Relaxed surfaces of Ba4KNa3B24Se4 (C2)

Miller indices refer to the conventional cell with roughly a = 6.1 Å, b = 29.2 Å, c = 6.1 Å, beta = 90.0°. A slab's termination, or an adsorbate's site, needn't be the most stable one. Unless it was free, the lattice is the bulk crystal's, which may come from another functional.

A (110) slab (48 B, 8 Ba, 2 K, 6 Na and 8 Se atoms), relaxed in r2SCAN with the first 25 atoms held:
72
Lattice="6.0634 0 0 -0.0012 14.926 0 0 0 27.4446" pbc="T T F"
B 2.131 5.272 11.858
B 3.931 5.268 11.857
Se 3.032 1.91 12.073
K 0 3.02 12.303
B 3.032 3.921 12.49
B 2.139 9.429 12.713
B 3.924 9.424 12.712
B 3.032 6.306 12.985
Na 1.55 14.621 13.024
Ba 0 7.152 13.16
B 3.032 8.027 13.342
B 2.132 4.905 13.606
B 3.932 4.909 13.607
B 3.032 10.418 13.838
Ba 0 11.317 14.024
Se 3.032 12.433 14.256
B 2.139 9.059 14.476
B 3.924 9.063 14.476
B 0.893 4.645 14.818
B 5.172 4.65 14.818
Se 0.001 1.254 15.033
Ba 3.033 2.395 15.27
B 0.001 3.288 15.455
B 0.901 8.8 15.687
B 5.164 8.805 15.688
Se 3.17 13.73 7.692
Ba 0.103 12.445 7.976
B 3.044 11.887 8.406
B 2.211 10.651 8.921
Se 6.01 2.551 8.979
B 0.767 5.883 8.979
B 5.243 5.907 8.981
B 3.882 10.611 8.966
Ba 2.976 3.679 9.219
B 6.024 4.486 9.519
B 0.919 10.069 9.824
B 5.193 10.068 9.805
Na 4.391 0.256 10.012
Ba 3.032 7.854 10.002
B 6.061 6.975 10.055
B 0.022 8.664 10.411
B 0.843 5.496 10.724
B 5.207 5.507 10.727
B 0.011 11.046 10.947
Se 6.053 13.065 11.214
Na 3.061 11.756 11.281
B 5.174 9.688 11.548
B 0.908 9.689 11.553
B 0.004 5.688 15.954
Ba 3.032 6.499 16.011
B 0.003 7.404 16.287
Na 4.566 13.987 16.256
B 0.887 4.288 16.583
B 5.182 4.285 16.583
B 6.05 9.798 16.831
Na 3.062 10.284 16.84
B 0.911 8.485 17.442
B 5.151 8.463 17.437
Se 5.932 11.754 17.366
B 2.171 4.041 17.74
B 3.903 4.041 17.738
Se 3.074 0.64 18.153
K 0.017 1.84 18.432
B 2.154 7.989 18.425
B 3.905 7.979 18.42
B 3.035 2.643 18.462
Na 1.794 13.178 18.775
B 3.028 5.123 18.946
B 3.023 6.817 19.039
Ba 0.002 5.996 19.205
B 2.222 3.72 19.489
B 3.825 3.731 19.481

A (241) slab (120 B, 20 Ba, 5 K, 15 Na and 20 Se atoms), relaxed in r2SCAN with the first 67 atoms held:
180
Lattice="13.5564 0 0 -4.0675 15.589 0 0 0 28.4309" pbc="T T F"
B 1.752 3.013 11.921
B 2.56 7.553 11.943
B 1.356 6.248 12.005
B 12.05 3.109 12.146
K -1.355 9.866 12.109
B 10.846 1.852 12.19
Ba 8.134 5.428 12.31
B 5.423 9.02 12.423
Ba 4.068 0.978 12.515
B 4.222 7.754 12.46
B 1.356 4.6 12.617
B 0.155 3.296 12.667
B 0.95 7.83 12.7
Na -2.124 13.452 12.836
B 10.439 3.385 12.902
Se 6.778 15.526 12.901
B 9.896 7.937 12.99
Se 9.49 11.401 12.986
B 5.829 3.493 13.193
B 6.623 8.036 13.221
B 5.423 6.729 13.273
B 2.557 3.579 13.429
Ba 2.711 10.347 13.377
B 1.356 2.311 13.467
Ba -1.355 5.91 13.577
Na 8.134 1.7 13.693
B 8.285 8.221 13.743
B 9.49 9.475 13.701
B 4.218 3.777 13.947
B 5.423 5.081 13.885
B 5.027 8.31 13.971
Se 1.356 0.382 14.183
B 0.961 3.852 14.179
Se 0 11.911 14.243
B 0.396 8.415 14.256
Na 2.124 13.997 14.304
B 9.885 3.957 14.464
B 9.49 7.192 14.548
B 10.694 8.497 14.486
B 5.423 2.796 14.733
B 6.627 4.053 14.689
K 6.778 10.81 14.652
Ba 2.711 6.371 14.853
B -1.201 8.698 15.003
B 0 9.963 14.966
Ba 12.201 1.922 15.057
B 8.289 4.24 15.21
B 9.49 5.544 15.16
B 9.083 8.773 15.243
Se 5.423 0.881 15.444
B 5.016 4.329 15.445
Na 6.009 14.396 15.379
B 4.473 8.881 15.532
Se 4.067 12.345 15.528
B 0.406 4.437 15.736
B 0 7.673 15.816
B 1.201 8.98 15.764
Ba -2.711 11.29 15.92
B 9.49 3.255 16.009
B 10.69 4.522 15.972
Ba 6.778 6.854 16.12
Na 2.711 2.644 16.236
B 4.067 10.419 16.243
B 2.863 9.165 16.286
B 0 6.024 16.428
B -1.205 4.721 16.489
B -0.396 9.254 16.514
Se 6.696 9.468 7.815
B 7.018 6.126 8.213
Ba -0.094 8.279 8.275
B 3.021 1.741 8.408
Ba 9.478 4.027 8.507
B 3.849 6.206 8.529
B 6.718 7.69 8.538
B 2.653 4.881 8.595
B 5.474 6.267 8.682
B -0.131 1.56 8.813
B 2.752 3.279 8.819
Na -3.016 12.753 8.816
B 12.349 0.297 8.936
B 1.464 1.831 8.89
Se 7.982 13.95 8.88
Na 5.407 0.01 8.974
B 2.355 6.373 8.981
Se 10.924 9.893 9.026
B 11.245 6.476 9.216
B 11.931 1.773 9.346
B 7.229 2.058 9.438
B 8.021 6.614 9.438
K 4.054 8.977 9.457
B 6.75 5.222 9.568
B 2.709 0.799 9.711
B 4 2.197 9.677
Ba -0.078 4.44 9.685
Ba 9.53 0.134 9.865
B 9.653 6.789 9.927
B 10.847 8.042 9.859
B 5.63 2.348 10.15
B 6.8 3.622 10.128
B 6.402 6.85 10.119
Se -1.207 14.493 10.249
Se 1.291 10.397 10.313
B 2.387 2.384 10.361
Na 3.257 12.381 10.428
B 1.724 7.006 10.459
Ba 8.156 9.496 10.623
B 11.225 2.573 10.669
B -1.523 7.072 10.711
B 10.829 5.771 10.776
B 8 2.625 10.946
B 6.814 1.35 10.972
B 1.355 8.543 11.15
Ba 4.114 4.94 11.164
B 0.134 7.266 11.22
Na -0.002 0.755 11.407
B 9.632 2.831 11.439
B 10.838 4.147 11.372
B 10.443 7.366 11.436
Na 7.51 13.055 11.643
Se 2.754 14.96 11.569
B 6.405 2.88 11.684
B 5.822 7.482 11.711
Se 5.417 10.969 11.721
Se 9.421 1.271 16.638
B 9.089 4.795 16.708
B 8.508 9.374 16.792
B 4.456 4.899 16.977
B 5.277 9.433 17.005
Se 8.109 12.937 17.048
Na -3.171 15.039 16.991
B 4.072 8.119 17.069
B 1.222 4.987 17.205
K 1.286 11.965 17.181
B -0.012 3.728 17.273
Ba 10.804 7.356 17.294
B 6.911 9.627 17.515
Ba 6.677 2.879 17.596
B 8.104 10.908 17.553
B 2.874 5.18 17.705
B 4.08 6.478 17.667
B 3.673 9.681 17.777
B -0.353 5.257 17.973
B -1.029 9.866 18.103
Se -0.132 1.891 18.175
B 8.515 5.388 18.282
B 8.101 8.604 18.345
B 9.277 9.893 18.348
Se -1.426 13.347 18.368
B 4.042 4.186 18.527
B 5.247 5.428 18.498
Na 10.88 3.846 18.635
Ba 5.346 12.085 18.634
Ba 1.408 7.793 18.732
B 10.915 10.043 18.814
B -1.358 11.421 18.815
B 8.149 6.986 18.913
Na 7.82 0.215 18.98
B 6.893 5.566 18.983
B 7.656 10.142 19.048
Na 10.909 1.005 19.107
Se 3.891 2.245 19.161
B 3.654 5.741 19.223
B 3.017 10.393 19.181
B -1.009 5.836 19.434
B -1.37 8.93 19.639
B -0.097 10.368 19.587
B 9.445 5.945 19.732
B 8.316 4.477 19.751
B 1.512 10.605 19.763
B 11.072 6.059 19.939
B -1.328 7.321 19.889
Ba 5.403 8.205 19.941
B 2.68 11.741 19.925
Na 0.408 14.908 19.87
Ba 1.451 4.001 20.149
B -1.655 10.444 20.092
K 9.428 12.34 20.084
B 7.899 5.988 20.222
Se 8.648 2.621 20.35
Se 2.995 13.626 20.413

A (11-1) slab (72 B, 12 Ba, 3 K, 9 Na and 12 Se atoms), relaxed in r2SCAN with the first 36 atoms held:
108
Lattice="8.5771 0 0 -2.1446 14.7711 0 0 0 27.9679" pbc="T T F"
Ba 0 7.227 12.142
Ba 4.289 7.238 12.143
B 2.139 5.005 12.701
B 6.438 5.013 12.702
Na 4.289 11.172 12.72
Ba 0 11.436 12.759
B 2.15 9.205 13.317
B 6.427 9.211 13.318
Se 2.145 1.578 13.479
Se 6.433 1.619 13.485
B 2.145 3.634 13.781
B 6.433 3.651 13.784
B 0.877 4.826 13.95
B 3.412 4.825 13.961
B 5.165 4.832 13.962
B 7.701 4.834 13.952
B 2.145 6.051 14.136
B 6.433 6.061 14.137
B 2.145 7.791 14.391
B 6.433 7.8 14.392
B -0.876 9.031 14.578
B 0.877 9.025 14.577
B 3.413 9.026 14.566
B 5.165 9.033 14.567
B 2.145 10.203 14.744
B 6.433 10.216 14.746
Se 2.145 12.223 15.041
Se 6.433 12.252 15.045
B 2.15 4.637 15.209
B 6.428 4.645 15.211
Na 4.218 14.142 15.202
Na 0.071 14.107 15.438
Ba 0.001 2.42 15.769
K 4.289 2.429 15.771
B 2.139 8.837 15.826
B 6.439 8.843 15.826
Ba 4.289 7.721 7.957
Ba 0.004 7.787 7.952
Ba 4.281 11.838 8.416
B 2.14 5.696 8.62
B 6.441 5.661 8.631
Na 0.005 11.632 8.76
Se 2.158 2.328 9.07
B 2.151 9.797 9.06
B 6.427 9.786 9.055
Se 6.44 2.274 9.151
B 2.13 4.247 9.484
B 6.453 4.217 9.504
B 0.858 5.47 9.747
B 3.428 5.466 9.741
B 5.148 5.455 9.741
B 7.726 5.46 9.748
B 2.152 6.733 9.987
B 6.427 6.721 9.98
B 2.152 8.429 10.196
B 6.426 8.419 10.191
B -0.881 9.633 10.321
B 0.883 9.64 10.323
B 5.162 9.645 10.335
B 3.415 9.652 10.337
B 2.147 10.833 10.475
B 6.432 10.817 10.467
Se 2.141 12.89 10.579
Se 6.44 12.862 10.568
Na 2.054 0.103 10.744
B 2.144 5.274 10.95
B 6.436 5.268 10.948
Na 6.53 0.071 11.024
K 0.015 3.027 11.443
Ba 4.277 3.001 11.419
B 2.155 9.491 11.599
B 6.423 9.483 11.596
Ba 0 6.608 16.389
Ba 4.288 6.604 16.383
B 2.146 4.367 16.934
B 6.431 4.35 16.935
Na -0.002 10.56 17.003
Ba 4.293 10.85 17.015
B 2.142 8.624 17.574
B 6.432 8.62 17.575
Se 2.194 0.995 17.935
Se 6.392 0.95 17.96
B 2.147 3.018 18.004
B 6.43 2.994 18.009
B 3.425 4.247 18.143
B 5.151 4.238 18.142
B 0.865 4.235 18.177
B 7.713 4.227 18.177
B 2.137 5.464 18.341
B 6.439 5.452 18.339
B 2.138 7.146 18.557
B 6.435 7.136 18.551
B -0.834 8.45 18.735
B 0.831 8.454 18.734
B 5.126 8.447 18.753
B 3.448 8.453 18.753
B 2.115 9.721 18.934
B 6.455 9.708 18.944
Se 2.108 11.676 19.244
Na -0.03 13.307 19.197
B 2.146 4.089 19.335
B 6.431 4.076 19.331
Se 6.443 11.653 19.287
Na 4.287 13.322 19.635
B 2.134 8.286 19.707
B 6.44 8.269 19.706
K 0.007 2.22 20.181
Ba 4.281 2.426 20.203

A (101) slab (120 B, 20 Ba, 5 K, 15 Na and 20 Se atoms), relaxed in r2SCAN:
180
Lattice="8.5738 0 0 0 29.2295 0 0 0 26.9138" pbc="T T F"
B 2.137 5.205 8.261
B 6.434 5.235 8.258
B 2.149 9.445 8.289
B 6.416 9.477 8.294
Na 4.329 0.241 8.984
Se 6.425 1.934 9.045
K 2.135 17.775 9.037
Se 2.148 1.889 9.094
Se 2.232 12.713 9.111
Ba 6.443 17.847 9.146
B 2.128 3.882 9.212
B 6.442 3.908 9.199
B 0.831 5.165 9.248
B 3.45 5.176 9.233
B 5.122 5.187 9.232
B 7.739 5.176 9.246
B 2.189 10.771 9.24
Se 6.294 12.745 9.183
Ba 2.144 21.829 9.208
Ba 6.432 21.943 9.201
Ba 2.141 25.871 9.165
B 2.136 6.479 9.26
B 6.434 6.501 9.262
B 2.137 8.159 9.288
B 6.428 8.179 9.284
B 3.453 9.45 9.269
B 0.832 9.474 9.251
B 5.111 9.457 9.272
B 7.734 9.484 9.253
B 6.367 10.793 9.261
Na 8.53 0.313 9.487
Na 6.445 25.79 9.559
B 4.31 19.831 10.022
B 8.551 19.816 10.024
B 0.006 24.011 10.041
B 4.285 24.009 10.034
B 2.142 5.135 10.429
B 6.429 5.151 10.427
B 2.139 9.487 10.444
B 6.427 9.497 10.448
Se 4.289 16.579 11.137
Se 4.317 27.279 11.119
Na 4.28 11.43 11.208
Na 2.329 14.499 11.173
Se 8.57 16.535 11.154
Se 0.062 27.252 11.232
Ba 4.295 3.044 11.282
K 8.567 3.086 11.307
Ba 8.572 7.346 11.342
Ba 4.285 7.353 11.346
Ba 0.001 11.679 11.257
Na 6.26 14.518 11.318
B 4.288 18.619 11.273
B 8.572 18.597 11.278
B 1.264 19.791 11.281
B 3.021 19.8 11.28
B 5.557 19.802 11.328
B 7.304 19.793 11.33
B -0.001 21.027 11.324
B 4.287 21.038 11.328
B 0.002 22.775 11.329
B 4.287 22.784 11.326
B 1.273 24.002 11.331
B 3.018 24.013 11.327
B 5.552 24.009 11.317
B 7.312 24.006 11.321
B 0.012 25.198 11.309
B 4.287 25.214 11.287
B 2.138 5.186 12.202
B 6.435 5.177 12.202
B 2.148 9.486 12.206
B 6.424 9.476 12.207
B 0.006 19.766 12.58
B 4.28 19.773 12.58
B 0.008 24.034 12.593
B 4.281 24.047 12.585
Se 2.143 1.925 13.457
Se 6.43 1.877 13.457
B 2.143 3.987 13.457
B 6.43 3.969 13.457
B 0.872 5.182 13.454
B 3.414 5.182 13.46
B 5.159 5.173 13.461
B 7.701 5.173 13.453
B 2.143 6.442 13.457
B 6.43 6.43 13.457
B 2.143 8.226 13.457
B 6.43 8.214 13.457
B 0.871 9.481 13.462
B 3.415 9.481 13.452
B 5.159 9.473 13.453
B 7.701 9.473 13.461
B 2.143 10.687 13.457
B 6.43 10.671 13.457
Se 2.143 12.745 13.457
Se 6.43 12.709 13.457
Ba 2.143 17.637 13.457
K 6.43 17.628 13.457
Ba 2.143 21.876 13.457
Ba 6.43 21.878 13.457
Na 2.143 25.783 13.457
Ba 6.43 26.132 13.457
Na 0.112 29.205 13.455
Na 4.175 29.205 13.459
B 0.006 19.773 14.334
B 4.28 19.766 14.334
B 0.005 24.047 14.329
B 4.278 24.034 14.32
B 2.149 5.186 14.712
B 6.425 5.177 14.712
B 2.138 9.486 14.708
B 6.436 9.476 14.707
Ba 8.565 3.044 15.632
K 4.293 3.086 15.607
Ba 4.288 7.346 15.571
Ba 0.001 7.353 15.568
Na 6.6 14.518 15.596
B 4.288 18.597 15.635
B 8.572 18.619 15.64
B 1.265 19.8 15.634
B 3.022 19.791 15.633
B 5.556 19.793 15.584
B 7.303 19.802 15.585
B 0 21.038 15.586
B 4.287 21.027 15.589
B 0 22.784 15.587
B 4.285 22.775 15.585
B 1.268 24.013 15.587
B 3.013 24.002 15.583
B 5.548 24.006 15.593
B 7.308 24.009 15.597
B 4.274 25.198 15.605
B 8.573 25.214 15.627
Na 0.007 11.43 15.706
Ba 4.285 11.679 15.657
Na 1.958 14.499 15.741
Se 4.224 27.252 15.682
Se 4.29 16.535 15.76
Se 8.571 16.579 15.777
Se 8.543 27.279 15.795
B 2.144 5.135 16.485
B 6.431 5.151 16.487
B 2.147 9.487 16.469
B 6.433 9.497 16.466
B 4.309 19.816 16.889
B 8.55 19.831 16.892
B 0.001 24.009 16.88
B 4.281 24.011 16.873
Na 4.33 0.313 17.427
Na 6.415 25.79 17.354
B 2.149 8.159 17.626
B 6.432 8.179 17.63
B 0.833 9.45 17.645
B 7.749 9.457 17.641
B 2.158 3.882 17.702
B 6.418 3.908 17.714
B 0.837 5.176 17.681
B 3.455 5.165 17.666
B 5.121 5.176 17.668
B 7.738 5.187 17.682
B 2.15 6.479 17.654
B 6.427 6.501 17.652
B 3.455 9.474 17.662
B 5.126 9.484 17.661
B 2.098 10.771 17.674
B 6.493 10.793 17.652
Se 6.566 12.745 17.731
Ba 2.143 21.829 17.706
Ba 6.428 21.943 17.712
Ba 2.145 25.871 17.749
Se 2.138 1.889 17.82
Se 2.055 12.713 17.802
Ba 6.418 17.847 17.768
Na 8.531 0.241 17.929
Se 6.435 1.934 17.869
K 2.151 17.775 17.877
B 2.138 9.445 18.625
B 6.444 9.477 18.619
B 2.15 5.205 18.653
B 6.426 5.235 18.656

A (24-1) slab (120 B, 20 Ba, 5 K, 15 Na and 20 Se atoms), relaxed in r2SCAN with the first 67 atoms held:
180
Lattice="13.5606 0 0 4.0663 15.5884 0 0 0 28.4263" pbc="T T F"
B 14.763 7.095 11.943
B 13.953 11.626 11.918
B 13.558 8.396 12.004
K 10.847 4.778 12.108
B 10.694 11.539 12.146
B 9.49 12.792 12.189
Ba 6.778 9.217 12.308
B 4.066 5.625 12.422
B 2.865 6.895 12.46
Ba 16.27 13.666 12.513
B 13.558 10.044 12.616
B 13.153 6.811 12.697
B 12.357 11.353 12.668
B 9.084 11.255 12.9
Se 9.49 14.707 12.9
Se 8.135 3.244 12.984
B 8.54 6.703 12.987
Na 3.418 1.109 13.06
B 5.267 6.612 13.221
B 4.472 11.147 13.19
B 4.066 7.915 13.272
Ba 1.355 4.298 13.375
B 14.759 11.07 13.43
B 13.558 12.333 13.465
Ba 10.847 8.734 13.576
B 8.135 5.17 13.699
B 6.93 6.427 13.743
Na 6.778 12.944 13.692
B 4.066 9.564 13.883
B 2.862 10.871 13.947
B 3.671 6.331 13.968
Na 7.428 0.732 14.077
Se 12.204 2.733 14.241
B 13.163 10.788 14.176
Se 13.558 14.263 14.181
B 12.599 6.225 14.253
B 9.34 6.152 14.486
B 8.135 7.453 14.546
B 8.53 10.683 14.46
K 5.423 3.835 14.65
B 5.271 10.596 14.688
B 4.066 11.849 14.731
Ba 14.915 8.273 14.851
B 12.204 4.681 14.964
B 11.002 5.952 15.002
Ba 10.847 12.723 15.055
B 7.729 5.867 15.239
B 8.135 9.101 15.158
B 6.934 10.41 15.21
B 3.66 10.311 15.442
Se 4.066 13.764 15.442
Se 2.712 2.3 15.526
B 3.117 5.76 15.529
Na 11.556 0.166 15.602
B 12.61 10.204 15.732
B 13.405 5.669 15.763
B 12.204 6.972 15.814
Ba 9.492 3.355 15.918
B 9.336 10.127 15.972
B 8.135 11.39 16.007
Ba 5.423 7.791 16.118
B 2.712 4.226 16.241
Na 14.915 12.001 16.234
B 1.507 5.484 16.285
B 12.204 8.621 16.426
B 11.808 5.387 16.51
B 10.999 9.928 16.489
Se 6.05 0.256 7.678
Se 5.422 5.174 7.734
Na 3.858 10.902 7.806
Na 12.925 15.537 7.972
B 5.685 8.487 8.2
Ba 12.127 6.322 8.304
B 2.501 8.52 8.442
B 15.217 12.917 8.401
B 10.764 14.093 8.402
B 14.934 9.749 8.492
Ba 8.196 10.61 8.518
B 5.404 6.922 8.579
B 4.126 8.288 8.659
B 12.019 13.112 8.677
Na 5.07 2.652 8.766
B 14.882 11.381 8.782
B 13.639 12.81 8.904
B 14.576 8.295 9.028
Se 9.589 4.731 9.099
B 9.89 8.161 9.248
B 10.531 12.799 9.3
K 2.69 5.677 9.442
B 6.677 8.003 9.444
B 5.862 12.48 9.423
B 5.421 9.371 9.568
Ba 12.189 10.191 9.69
B 16.183 12.505 9.677
B 14.895 13.834 9.707
Ba 8.159 14.501 9.804
B 9.509 6.585 9.864
B 8.309 7.85 9.935
Se 10.759 0.178 10.137
Na 13.334 1.413 10.128
B 5.057 7.733 10.106
B 5.423 10.959 10.148
B 4.261 12.3 10.136
Se 13.547 4.245 10.319
B 14.567 12.256 10.349
B 13.929 7.622 10.449
Ba 6.863 5.158 10.692
B 10.692 7.577 10.72
B 9.879 12.063 10.663
B 9.483 8.882 10.786
B 6.641 11.987 10.934
B 5.459 13.278 10.912
Ba 2.735 9.683 11.145
B 13.551 6.1 11.163
B 12.341 7.381 11.228
Na 12.175 13.83 11.272
B 9.098 7.286 11.434
B 9.492 10.501 11.372
B 8.278 11.804 11.441
Se 5.479 15.205 11.592
Se 4.081 3.681 11.679
B 4.462 7.156 11.712
B 5.045 11.742 11.659
Na 10.281 1.563 12.412
Se 8.072 13.379 16.524
B 7.732 9.855 16.716
B 7.165 5.255 16.777
Na 6.027 15.407 16.773
Se 6.786 1.708 16.973
B 3.929 5.206 17.003
B 3.106 9.747 16.984
K 13.503 2.772 17.087
B 2.721 6.524 17.061
B 13.43 9.647 17.203
Ba 9.444 7.31 17.28
B 12.214 10.911 17.275
B 6.768 3.721 17.522
B 5.571 5.006 17.501
B 2.729 8.15 17.649
B 15.082 9.448 17.703
B 2.327 4.958 17.769
Ba 5.404 11.893 17.808
B 11.846 9.387 17.971
B 11.2 4.761 18.091
Na 10.004 14.601 18.147
Se 10.732 1.324 18.16
Se 12.173 12.762 18.161
B 7.941 4.74 18.326
B 6.759 6.019 18.331
B 7.157 9.229 18.283
Ba 4.066 2.551 18.543
B 3.899 9.189 18.49
B 16.246 10.417 18.557
B 10.873 3.199 18.747
Ba 13.616 6.871 18.718
Na 9.521 11.008 18.747
B 9.575 4.585 18.804
B 6.805 7.63 18.878
Na 14.511 14.309 18.92
B 6.326 4.472 19.026
B 5.54 9.032 18.974
B 1.673 4.28 19.209
B 15.867 8.852 19.205
B 11.196 8.781 19.425
Se 16.198 12.245 19.409
Se 1.429 0.897 19.626
B 1.33 2.788 19.614
B 12.13 4.238 19.559
B 10.845 5.683 19.641
B 13.742 4.101 19.672
B 8.092 8.643 19.722
B 6.988 10.125 19.824
Ba 4.089 6.453 19.943
B 10.892 7.292 19.869
B 9.716 8.565 19.91
K 8.093 2.279 20.03
B 10.574 4.147 20.052
B 6.547 8.601 20.208
Ba 13.648 10.54 20.188
Se 7.289 11.943 20.38

A (241) slab (120 B, 20 Ba, 5 K, 15 Na and 20 Se atoms), relaxed in r2SCAN with the first 71 atoms held:
180
Lattice="13.5564 0 0 -4.0675 15.589 0 0 0 29.3198" pbc="T T F"
B 4.067 6.488 12.226
B 2.866 5.183 12.276
B 3.661 9.717 12.308
Na 0.586 15.34 12.445
Se 0 1.825 12.51
B -0.406 5.273 12.511
B -0.95 9.825 12.598
Se -1.356 13.289 12.594
B 8.54 5.381 12.802
B 9.334 9.924 12.829
B 8.133 8.617 12.882
B 5.268 5.466 13.038
Ba 5.422 12.234 12.986
B 4.067 4.198 13.075
Ba 1.355 7.798 13.186
Na 10.845 3.588 13.302
B -1.356 11.363 13.309
B -2.56 10.109 13.352
B 8.133 6.968 13.494
B 6.929 5.665 13.555
B 7.738 10.197 13.58
Se 4.067 2.269 13.791
B 3.671 5.739 13.788
Na 8.902 0.295 13.912
B 3.107 10.303 13.864
Se 2.711 13.799 13.851
B -0.961 5.845 14.072
B -0.152 10.385 14.095
B -1.356 9.079 14.157
B 8.133 4.683 14.342
B 9.338 5.941 14.297
K 9.489 12.698 14.26
Ba 5.422 8.259 14.461
B 1.51 10.585 14.612
B 2.711 11.851 14.574
Ba 1.355 3.81 14.666
B 10.999 6.127 14.819
B -1.356 7.432 14.768
B -1.762 10.661 14.851
Na 12.787 0.694 14.987
Se 8.133 2.768 15.053
B 7.727 6.216 15.054
B 7.184 10.769 15.141
Se 6.777 14.232 15.137
B 3.117 6.324 15.345
B 2.711 9.561 15.425
B 3.911 10.868 15.372
Ba -0.001 13.178 15.528
B 12.2 5.142 15.618
B -0.155 6.41 15.581
Ba 9.489 8.741 15.729
Na 5.422 4.532 15.845
B 5.573 11.053 15.895
B 6.777 12.306 15.852
B 2.711 7.912 16.037
B 1.506 6.609 16.098
B 2.315 11.141 16.123
Se 12.2 3.213 16.334
B 11.805 6.683 16.331
B -2.316 11.247 16.407
Se -2.712 14.743 16.394
Na 3.48 1.239 16.455
B 7.173 6.789 16.615
B 7.982 11.329 16.638
B 6.777 10.023 16.7
B 3.915 6.884 16.84
K 4.066 13.641 16.803
B 2.711 5.627 16.885
Ba -0.001 9.203 17.004
B -2.712 12.795 17.117
B 9.644 11.529 17.154
Ba 2.452 10.099 7.741
B 4.587 8.272 8.588
Se -0.042 11.765 8.586
B 0.455 8.354 8.862
K 6.88 10.471 9.003
Na 1.722 13.968 8.998
B 9.845 3.99 9.171
Ba 2.54 6.108 9.223
B 10.725 8.426 9.328
Ba 12.285 2.405 9.356
B 9.561 7.184 9.418
B -1.16 8.594 9.493
B 0.009 9.911 9.467
B 5.406 2.813 9.572
B 6.62 3.964 9.568
B 8.279 4.13 9.725
B 9.544 5.553 9.655
Se 4.894 0.927 9.757
Se 4.062 12.213 9.77
B 9.257 8.682 9.913
Na 5.888 14.352 10.033
B 5.154 4.294 10.126
B 4.468 8.821 10.096
B 0.439 4.416 10.317
B 1.221 8.96 10.337
B 0.032 7.617 10.362
Ba -2.667 11.178 10.353
B 9.533 3.177 10.616
B 10.74 4.517 10.566
Ba 6.812 6.781 10.559
B 4.062 10.394 10.726
B 2.842 9.151 10.827
Na 2.79 2.753 10.937
B -1.173 4.72 11.026
B 0.03 6.007 10.972
B -0.371 9.231 11.034
Se 8.104 12.786 11.11
Se 9.728 1.266 11.244
B 9.157 4.72 11.27
B 8.524 9.353 11.316
B 4.446 4.93 11.528
B 5.274 9.439 11.559
B 4.058 8.119 11.653
K 1.336 11.722 11.667
Na -3.495 14.843 11.688
B 0.015 3.739 11.843
B 1.212 4.991 11.797
Ba 10.911 7.262 12.018
B 8.134 10.892 12.012
B 6.929 9.627 12.063
Ba 6.838 2.751 12.199
Ba 9.513 4.638 17.273
B 6.786 8.377 17.305
B 5.582 7.056 17.368
B 6.387 11.616 17.383
Se 2.748 3.716 17.606
B 2.314 7.154 17.594
B 1.714 11.743 17.701
Se 1.371 15.21 17.712
B 11.251 7.258 17.856
B -2.714 10.483 17.944
B -1.515 11.809 17.901
B 7.998 7.348 18.096
B 6.787 6.086 18.179
Ba 4.069 9.673 18.162
Ba 7.861 14.389 18.197
Na -0.089 5.617 18.359
B 0.112 11.979 18.385
B 1.41 13.342 18.355
B 10.855 8.84 18.51
B 9.662 7.52 18.6
B -3.096 12.055 18.65
Na 7.231 1.406 18.919
B 6.415 7.638 18.87
B 5.855 12.163 18.906
Se 6.851 4.251 19.082
B 2.652 12.21 19.136
B 1.733 7.729 19.181
B 1.372 10.883 19.208
B -1.503 7.813 19.323
Na 0.437 2.904 19.38
B 10.897 6.542 19.434
K -1.337 14.674 19.466
B 4.26 12.282 19.566
Ba 8.154 9.985 19.662
B 1.101 12.423 19.664
B 0.105 7.978 19.812
B 1.366 9.314 19.769
Ba 4.109 5.649 19.868
Se 5.225 15.407 20.007
Se 10.993 4.643 20.138
B 10.488 8.1 20.062
B 9.91 12.703 20.138
B 5.372 13.385 20.086
B 5.687 8.357 20.273
B 6.805 12.532 20.353
B 8.363 12.745 20.54
B 1.294 6.82 20.634
B 5.438 11.495 20.571
Na 8.48 6.137 20.669
B 2.618 8.303 20.684
B 9.583 14.108 20.689
Ba -1.472 10.446 20.812
B 4.239 8.494 20.855
B 5.32 9.852 20.861
Se -0.094 0.38 20.959
B 1.063 8.372 21.104
Na 10.869 1.867 21.156
Se 1.288 4.985 21.235
